Relaxed structures from a DFT study of CH2CHC adsorbed on Co/Si-terminated CoSi(100)

They can include metastable forms and reference structures, such as a clean host or a free molecule. Learned potentials proposed many of the starting structures, and made any amorphous part.

A slab (C3Co48H3Si48), relaxed in rev-vdW-DF2 with the first 48 atoms held:
102
Lattice="12.4992 0 0 -3.1248 9.3744 0 0 0 22.5" pbc="T T F"
Co 0 2.219 6
Co 6.25 2.219 6
Co 3.125 5.344 6
Co 9.374 5.344 6
Co 0 8.469 6
Co 6.25 8.469 6
Si 0.983 0 6.055
Si 7.232 0 6.055
Si 4.107 3.125 6.055
Si 10.357 3.125 6.055
Si 0.983 6.25 6.055
Si 7.232 6.25 6.055
Si 4.687 0.58 6.874
Si 10.937 0.58 6.874
Co 2.468 1.562 6.929
Co 8.718 1.562 6.929
Si 1.562 3.704 6.874
Si 7.812 3.704 6.874
Co -0.657 4.687 6.929
Co 5.593 4.687 6.929
Si -1.562 6.829 6.874
Si 4.687 6.829 6.874
Co 2.468 7.812 6.929
Co 8.718 7.812 6.929
Co 4.687 2.468 8.21
Co 10.937 2.468 8.21
Co 1.562 5.593 8.21
Co 7.812 5.593 8.21
Co -1.562 8.718 8.21
Co 4.687 8.718 8.21
Si 0.58 1.562 8.264
Si 6.829 1.562 8.264
Si 3.704 4.687 8.264
Si 9.954 4.687 8.264
Si 0.58 7.812 8.264
Si 6.829 7.812 8.264
Co 5.344 0 9.139
Co 11.594 0 9.139
Si 3.125 0.983 9.084
Si 9.374 0.983 9.084
Co 2.219 3.125 9.139
Co 8.469 3.125 9.139
Si 0 4.107 9.084
Si 6.25 4.107 9.084
Co -0.906 6.25 9.139
Co 5.344 6.25 9.139
Si 3.125 7.232 9.084
Si 9.374 7.232 9.084
Co 0.012 2.216 10.43
Co 6.27 2.215 10.421
Co 9.374 5.333 10.429
Co 3.132 5.356 10.432
Co 0.007 8.468 10.424
Co 6.275 8.456 10.409
Si 4.126 9.345 10.441
Si 0.983 0.001 10.498
Si 4.111 3.144 10.492
Si 10.359 3.128 10.492
Si 7.231 6.24 10.494
Si 0.978 6.261 10.512
Si 4.675 0.572 11.306
Si 10.955 0.569 11.297
Co 2.486 1.549 11.308
Co 8.769 1.533 11.271
Si 1.564 3.709 11.304
Si 7.799 3.695 11.336
Co -0.651 4.659 11.314
Co 5.597 4.682 11.333
Si -1.561 6.812 11.303
Si 4.678 6.823 11.299
Co 2.455 7.835 11.347
Co 8.733 7.776 11.31
Si 6.897 1.444 12.584
Co 4.75 2.454 12.586
Co 10.967 2.488 12.624
Co 1.598 5.63 12.636
Co 7.843 5.61 12.633
Co -1.511 8.727 12.612
Co 4.742 8.735 12.565
Si 6.863 7.813 12.831
Si 0.608 1.557 12.852
Si 9.944 4.632 12.861
Si 3.732 4.708 12.888
Si 0.625 7.814 12.923
Co 2.216 3.085 13.41
Co -0.929 6.187 13.398
Co 8.478 9.319 13.393
Si 9.488 0.917 13.467
Si 3.161 0.953 13.465
Co 8.405 3 13.466
Si 0.092 4.07 13.467
Co 5.271 6.322 13.451
Si 3.171 7.25 13.509
Si 9.467 7.183 13.47
Co 5.356 0.015 13.589
Si 6.254 4.337 13.625
C 6.371 2.555 14.075
C 5.763 1.66 15.066
H 7.298 0.155 15.373
C 6.241 0.406 15.479
H 4.858 2.044 15.556
H 2.585 9.275 16.288

A slab (C3Co48H3Si48), relaxed in rev-vdW-DF2 with the first 48 atoms held:
102
Lattice="12.4992 0 0 -3.1248 9.3744 0 0 0 22.5" pbc="T T F"
Co 0 2.219 6
Co 6.25 2.219 6
Co 3.125 5.344 6
Co 9.374 5.344 6
Co 0 8.469 6
Co 6.25 8.469 6
Si 0.983 0 6.055
Si 7.232 0 6.055
Si 4.107 3.125 6.055
Si 10.357 3.125 6.055
Si 0.983 6.25 6.055
Si 7.232 6.25 6.055
Si 4.687 0.58 6.874
Si 10.937 0.58 6.874
Co 2.468 1.562 6.929
Co 8.718 1.562 6.929
Si 1.562 3.704 6.874
Si 7.812 3.704 6.874
Co -0.657 4.687 6.929
Co 5.593 4.687 6.929
Si -1.562 6.829 6.874
Si 4.687 6.829 6.874
Co 2.468 7.812 6.929
Co 8.718 7.812 6.929
Co 4.687 2.468 8.21
Co 10.937 2.468 8.21
Co 1.562 5.593 8.21
Co 7.812 5.593 8.21
Co -1.562 8.718 8.21
Co 4.687 8.718 8.21
Si 0.58 1.562 8.264
Si 6.829 1.562 8.264
Si 3.704 4.687 8.264
Si 9.954 4.687 8.264
Si 0.58 7.812 8.264
Si 6.829 7.812 8.264
Co 5.344 0 9.139
Co 11.594 0 9.139
Si 3.125 0.983 9.084
Si 9.374 0.983 9.084
Co 2.219 3.125 9.139
Co 8.469 3.125 9.139
Si 0 4.107 9.084
Si 6.25 4.107 9.084
Co -0.906 6.25 9.139
Co 5.344 6.25 9.139
Si 3.125 7.232 9.084
Si 9.374 7.232 9.084
Co 0.008 2.218 10.422
Co 6.275 2.203 10.412
Si 4.129 3.086 10.44
Co 3.141 5.336 10.42
Co 9.384 5.34 10.428
Co 0.007 8.483 10.434
Co 6.25 8.462 10.428
Si 0.979 0.014 10.515
Si 10.357 3.122 10.496
Si 0.986 6.272 10.496
Si 7.234 6.255 10.49
Si 4.105 9.366 10.5
Si 4.679 0.565 11.311
Si 10.941 0.567 11.303
Co 8.738 1.528 11.313
Si 1.554 3.7 11.301
Si 7.829 3.691 11.299
Co -0.641 4.674 11.29
Co 5.645 4.656 11.267
Si -1.563 6.834 11.302
Si 4.672 6.824 11.323
Co 2.475 7.801 11.34
Co 8.722 7.786 11.312
Co 2.453 1.587 11.361
Co 4.737 2.475 12.573
Co 10.992 2.487 12.621
Si 3.767 4.556 12.566
Co 1.629 5.588 12.603
Co 7.837 5.613 12.619
Co -1.522 8.75 12.636
Co 4.716 8.73 12.636
Si 6.862 1.554 12.835
Si 9.974 4.683 12.843
Si 0.63 1.559 12.929
Si 0.605 7.832 12.898
Si 6.825 7.767 12.867
Co 8.47 3.071 13.397
Si 0.05 4.082 13.415
Co 5.271 6.146 13.437
Co -0.914 6.204 13.402
Co 8.449 9.318 13.398
Co 5.282 0.048 13.462
Si 9.469 0.934 13.47
Si 3.184 1.001 13.535
Si 6.351 4.045 13.458
Si 9.464 7.195 13.463
Co 2.226 3.144 13.586
Si 3.133 7.421 13.641
C 3.291 5.622 14.079
C 3.121 4.502 15.033
H 4.054 4.045 15.384
C 1.926 3.977 15.552
H 1.037 4.61 15.63
H 2 3.186 16.302

A slab (C3Co48H3Si48), relaxed in rev-vdW-DF2 with the first 48 atoms held:
102
Lattice="12.4992 0 0 -3.1248 9.3744 0 0 0 22.5" pbc="T T F"
Co 0 2.219 6
Co 6.25 2.219 6
Co 3.125 5.344 6
Co 9.374 5.344 6
Co 0 8.469 6
Co 6.25 8.469 6
Si 0.983 0 6.055
Si 7.232 0 6.055
Si 4.107 3.125 6.055
Si 10.357 3.125 6.055
Si 0.983 6.25 6.055
Si 7.232 6.25 6.055
Si 4.687 0.58 6.874
Si 10.937 0.58 6.874
Co 2.468 1.562 6.929
Co 8.718 1.562 6.929
Si 1.562 3.704 6.874
Si 7.812 3.704 6.874
Co -0.657 4.687 6.929
Co 5.593 4.687 6.929
Si -1.562 6.829 6.874
Si 4.687 6.829 6.874
Co 2.468 7.812 6.929
Co 8.718 7.812 6.929
Co 4.687 2.468 8.21
Co 10.937 2.468 8.21
Co 1.562 5.593 8.21
Co 7.812 5.593 8.21
Co -1.562 8.718 8.21
Co 4.687 8.718 8.21
Si 0.58 1.562 8.264
Si 6.829 1.562 8.264
Si 3.704 4.687 8.264
Si 9.954 4.687 8.264
Si 0.58 7.812 8.264
Si 6.829 7.812 8.264
Co 5.344 0 9.139
Co 11.594 0 9.139
Si 3.125 0.983 9.084
Si 9.374 0.983 9.084
Co 2.219 3.125 9.139
Co 8.469 3.125 9.139
Si 0 4.107 9.084
Si 6.25 4.107 9.084
Co -0.906 6.25 9.139
Co 5.344 6.25 9.139
Si 3.125 7.232 9.084
Si 9.374 7.232 9.084
Co 0.005 2.208 10.442
Co 6.262 2.221 10.426
Co 3.134 5.336 10.419
Co 9.384 5.332 10.43
Co 0.021 8.478 10.418
Co 6.253 8.466 10.421
Si 7.236 0.008 10.493
Si 4.108 3.134 10.491
Si 10.358 3.125 10.526
Si 7.228 6.245 10.492
Si 0.988 6.253 10.475
Si -2.128 9.355 10.454
Si 4.714 0.574 11.293
Si 10.921 0.566 11.304
Co 8.746 1.544 11.318
Co 2.494 1.558 11.326
Si 1.563 3.701 11.339
Si 7.815 3.696 11.309
Co -0.653 4.68 11.32
Co 5.599 4.66 11.313
Si -1.581 6.831 11.286
Si 4.685 6.811 11.302
Co 2.486 7.786 11.296
Co 8.721 7.794 11.287
Si 0.595 1.419 12.649
Co 4.731 2.482 12.607
Co 1.619 5.634 12.591
Co 7.848 5.62 12.61
Co -1.515 8.742 12.589
Co 4.724 8.734 12.603
Co 11.012 2.446 12.683
Si 0.625 7.82 12.827
Si 6.845 7.79 12.837
Si 6.867 1.558 12.858
Si 3.721 4.639 12.901
Si 9.977 4.709 12.887
Co 8.459 3.089 13.42
Co 5.323 6.191 13.403
Co -0.979 6.349 13.428
Co 2.24 9.317 13.389
Co 8.4 9.311 13.43
Si 3.261 0.891 13.458
Si 9.425 0.941 13.496
Co 2.265 2.974 13.54
Si 6.339 4.077 13.473
Si -0.005 4.406 13.522
Si 3.222 7.183 13.465
Si 9.415 7.235 13.477
C 0.288 2.695 14.094
C 1.186 2.393 15.187
H 1.298 1.359 15.537
C 2.098 3.391 15.605
H 1.807 4.442 15.634
H 2.912 3.107 16.275

A slab (C3Co48H3Si48), relaxed in rev-vdW-DF2 with the first 48 atoms held:
102
Lattice="12.4992 0 0 -3.1248 9.3744 0 0 0 22.5" pbc="T T F"
Co 0 2.219 6
Co 6.25 2.219 6
Co 3.125 5.344 6
Co 9.374 5.344 6
Co 0 8.469 6
Co 6.25 8.469 6
Si 0.983 0 6.055
Si 7.232 0 6.055
Si 4.107 3.125 6.055
Si 10.357 3.125 6.055
Si 0.983 6.25 6.055
Si 7.232 6.25 6.055
Si 4.687 0.58 6.874
Si 10.937 0.58 6.874
Co 2.468 1.562 6.929
Co 8.718 1.562 6.929
Si 1.562 3.704 6.874
Si 7.812 3.704 6.874
Co -0.657 4.687 6.929
Co 5.593 4.687 6.929
Si -1.562 6.829 6.874
Si 4.687 6.829 6.874
Co 2.468 7.812 6.929
Co 8.718 7.812 6.929
Co 4.687 2.468 8.21
Co 10.937 2.468 8.21
Co 1.562 5.593 8.21
Co 7.812 5.593 8.21
Co -1.562 8.718 8.21
Co 4.687 8.718 8.21
Si 0.58 1.562 8.264
Si 6.829 1.562 8.264
Si 3.704 4.687 8.264
Si 9.954 4.687 8.264
Si 0.58 7.812 8.264
Si 6.829 7.812 8.264
Co 5.344 0 9.139
Co 11.594 0 9.139
Si 3.125 0.983 9.084
Si 9.374 0.983 9.084
Co 2.219 3.125 9.139
Co 8.469 3.125 9.139
Si 0 4.107 9.084
Si 6.25 4.107 9.084
Co -0.906 6.25 9.139
Co 5.344 6.25 9.139
Si 3.125 7.232 9.084
Si 9.374 7.232 9.084
Co 0.018 2.219 10.424
Co 6.265 2.224 10.427
Co 3.137 5.338 10.424
Co 9.368 5.337 10.438
Co 0.007 8.465 10.422
Co 6.261 8.461 10.426
Si 0.983 0.001 10.492
Si 7.235 0.004 10.473
Si 4.11 3.13 10.494
Si 10.36 3.126 10.491
Si 0.981 6.247 10.489
Si 7.229 6.238 10.511
Si 4.69 0.562 11.298
Si 10.954 0.579 11.291
Co 2.487 1.542 11.31
Co 8.74 1.541 11.301
Si 1.571 3.699 11.304
Si 7.82 3.71 11.308
Co -0.634 4.662 11.306
Si -1.562 6.819 11.302
Si 4.689 6.819 11.312
Co 2.476 7.789 11.287
Co 8.735 7.774 11.32
Co 5.607 4.679 11.377
Co 4.706 2.451 12.611
Co 11 2.488 12.606
Co 1.617 5.629 12.615
Co -1.521 8.742 12.606
Co 4.716 8.745 12.587
Co 7.85 5.601 12.734
Si 6.887 1.482 12.834
Si 0.621 1.551 12.847
Si 3.73 4.688 12.815
Si 10.013 4.674 12.835
Si 0.602 7.806 12.838
Si 6.836 7.886 12.76
Co 2.214 3.085 13.409
Co 8.503 3.059 13.383
Co -0.908 6.203 13.402
Si 3.188 7.221 13.442
Co 2.201 9.315 13.421
Co 8.464 9.329 13.403
Si 3.196 0.934 13.479
Si 9.479 0.953 13.479
Si 6.3 3.786 13.458
Si 0.103 4.081 13.479
Co 5.362 6.3 13.543
Si 9.484 7.204 13.492
C 6.844 5.251 14.357
C 6.406 6.21 15.309
C 5.036 6.231 15.646
H 7.053 7.055 15.575
H 4.483 5.296 15.763
H 4.641 7.093 16.188

A slab (C3Co48H3Si48), relaxed in rev-vdW-DF2 with the first 48 atoms held:
102
Lattice="12.4992 0 0 -3.1248 9.3744 0 0 0 22.5" pbc="T T F"
Co 0 2.219 6
Co 6.25 2.219 6
Co 3.125 5.344 6
Co 9.374 5.344 6
Co 0 8.469 6
Co 6.25 8.469 6
Si 0.983 0 6.055
Si 7.232 0 6.055
Si 4.107 3.125 6.055
Si 10.357 3.125 6.055
Si 0.983 6.25 6.055
Si 7.232 6.25 6.055
Si 4.687 0.58 6.874
Si 10.937 0.58 6.874
Co 2.468 1.562 6.929
Co 8.718 1.562 6.929
Si 1.562 3.704 6.874
Si 7.812 3.704 6.874
Co -0.657 4.687 6.929
Co 5.593 4.687 6.929
Si -1.562 6.829 6.874
Si 4.687 6.829 6.874
Co 2.468 7.812 6.929
Co 8.718 7.812 6.929
Co 4.687 2.468 8.21
Co 10.937 2.468 8.21
Co 1.562 5.593 8.21
Co 7.812 5.593 8.21
Co -1.562 8.718 8.21
Co 4.687 8.718 8.21
Si 0.58 1.562 8.264
Si 6.829 1.562 8.264
Si 3.704 4.687 8.264
Si 9.954 4.687 8.264
Si 0.58 7.812 8.264
Si 6.829 7.812 8.264
Co 5.344 0 9.139
Co 11.594 0 9.139
Si 3.125 0.983 9.084
Si 9.374 0.983 9.084
Co 2.219 3.125 9.139
Co 8.469 3.125 9.139
Si 0 4.107 9.084
Si 6.25 4.107 9.084
Co -0.906 6.25 9.139
Co 5.344 6.25 9.139
Si 3.125 7.232 9.084
Si 9.374 7.232 9.084
Co 0.02 2.221 10.419
Co 6.255 2.217 10.423
Co 3.137 5.35 10.421
Co 0.008 8.455 10.425
Co 6.26 8.462 10.43
Si 7.229 0 10.489
Si 4.11 3.13 10.49
Si 10.369 3.117 10.463
Co 9.388 5.34 10.461
Si 0.982 6.257 10.487
Si 7.232 6.254 10.508
Si -2.135 9.368 10.486
Si 4.683 0.563 11.301
Si 10.92 0.592 11.284
Co 2.487 1.531 11.299
Co 8.723 1.553 11.289
Si 1.594 3.697 11.277
Si 7.8 3.693 11.306
Co -0.632 4.67 11.327
Co 5.606 4.667 11.311
Si -1.55 6.816 11.349
Si 4.691 6.824 11.305
Co 2.477 7.788 11.315
Co 8.727 7.808 11.315
Co 4.722 2.485 12.601
Co 10.98 2.509 12.594
Co 1.614 5.608 12.591
Co 7.842 5.591 12.63
Co -1.511 8.739 12.62
Co 4.717 8.754 12.609
Si 9.963 4.585 12.737
Si 6.84 1.546 12.827
Si 0.626 1.567 12.839
Si 3.745 4.687 12.859
Si 0.608 7.769 12.884
Si 6.837 7.846 12.867
Co 11.51 0.111 13.43
Co 2.244 3.075 13.377
Co 8.397 3.066 13.439
Si 0.163 4.006 13.441
Co 5.335 6.219 13.414
Co 2.199 9.32 13.406
Si 3.216 0.942 13.467
Si 9.411 0.995 13.476
Si 6.298 4.076 13.495
Co -0.801 6.092 13.545
Si 3.22 7.2 13.469
Si 9.3 7.526 13.514
C 9.785 5.88 14.155
C -1.797 5.922 15.267
H -1.158 3.861 15.369
C -0.799 4.903 15.397
H -1.787 6.783 15.945
H 0.007 5.071 16.117
